Relaxed surfaces of Pd2AgGa (P4/mmm)

Miller indices refer to the conventional cell with roughly a = 2.9 Å, c = 7.1 Å. A slab's termination, or an adsorbate's site, needn't be the most stable one. Unless it was free, the lattice is the bulk crystal's, which may come from another functional.

A (001) slab (2 Ag, 2 Ga and 4 Pd atoms), relaxed in RPBE with the first 4 atoms held:
8
Lattice="2.9971 0 0 0 2.9971 0 0 0 26.7833" pbc="T T F"
Pd 0 0 10.329
Ag 1.499 1.499 12.371
Pd 0 0 14.412
Ga 1.499 1.499 15.977
Pd 0 0 7.21
Ga 1.499 1.499 8.713
Pd 0 0 17.545
Ag 1.499 1.499 19.54

A (001) slab with O added as an adsorbate (8 Ag, 8 Ga, 1 O and 16 Pd atoms), relaxed in RPBE with the first 20 atoms held:
33
Lattice="5.9942 0 0 0 5.9942 0 0 0 26.7833" pbc="T T F"
Ag 1.499 1.499 5.993
Ag 4.496 1.499 5.993
Ag 1.499 4.496 5.993
Ag 4.496 4.496 5.993
Pd 0 0 7.988
Pd 2.997 0 7.988
Pd 0 2.997 7.988
Pd 2.997 2.997 7.988
Ga 1.499 1.499 9.556
Ga 4.496 1.499 9.556
Ga 1.499 4.496 9.556
Ga 4.496 4.496 9.556
Pd 0 0 11.121
Pd 2.997 0 11.121
Pd 0 2.997 11.121
Pd 2.997 2.997 11.121
Ag 1.499 1.499 13.162
Ag 4.496 1.499 13.162
Ag 1.499 4.496 13.162
Ag 4.496 4.496 13.162
Pd 3.004 3.004 15.202
Pd 5.988 3.004 15.202
Pd 3.004 5.988 15.202
Pd 5.988 5.988 15.202
Ga 1.499 1.499 16.791
Ga 4.496 1.499 16.79
Ga 1.499 4.496 16.79
Ga 4.496 4.496 16.793
Pd 0.052 0.052 18.332
Pd 2.945 0.052 18.332
Pd 0.052 2.945 18.332
Pd 2.945 2.945 18.332
O 4.496 4.496 18.909

A (001) slab with O added as an adsorbate (8 Ag, 8 Ga, 1 O and 16 Pd atoms), relaxed in RPBE with the first 24 atoms held:
33
Lattice="5.9942 0 0 0 5.9942 0 0 0 26.7833" pbc="T T F"
Pd 0 0 5.96
Pd 2.997 0 5.96
Pd 0 2.997 5.96
Pd 2.997 2.997 5.96
Ga 1.499 1.499 7.463
Ga 4.496 1.499 7.463
Ga 1.499 4.496 7.463
Ga 4.496 4.496 7.463
Pd 0 0 9.079
Pd 2.997 0 9.079
Pd 0 2.997 9.079
Pd 2.997 2.997 9.079
Ag 1.499 1.499 11.121
Ag 4.496 1.499 11.121
Ag 1.499 4.496 11.121
Ag 4.496 4.496 11.121
Pd 0 0 13.162
Pd 2.997 0 13.162
Pd 0 2.997 13.162
Pd 2.997 2.997 13.162
Ga 1.499 1.499 14.727
Ga 4.496 1.499 14.727
Ga 1.499 4.496 14.727
Ga 4.496 4.496 14.727
Pd 0 0 16.235
Pd 2.997 0 16.26
Pd 0 2.997 16.26
Pd 2.997 2.997 16.335
Ag 1.518 1.518 18.312
Ag 4.476 1.518 18.312
Ag 1.518 4.476 18.312
Ag 4.476 4.476 18.312
O 0 0 19.102
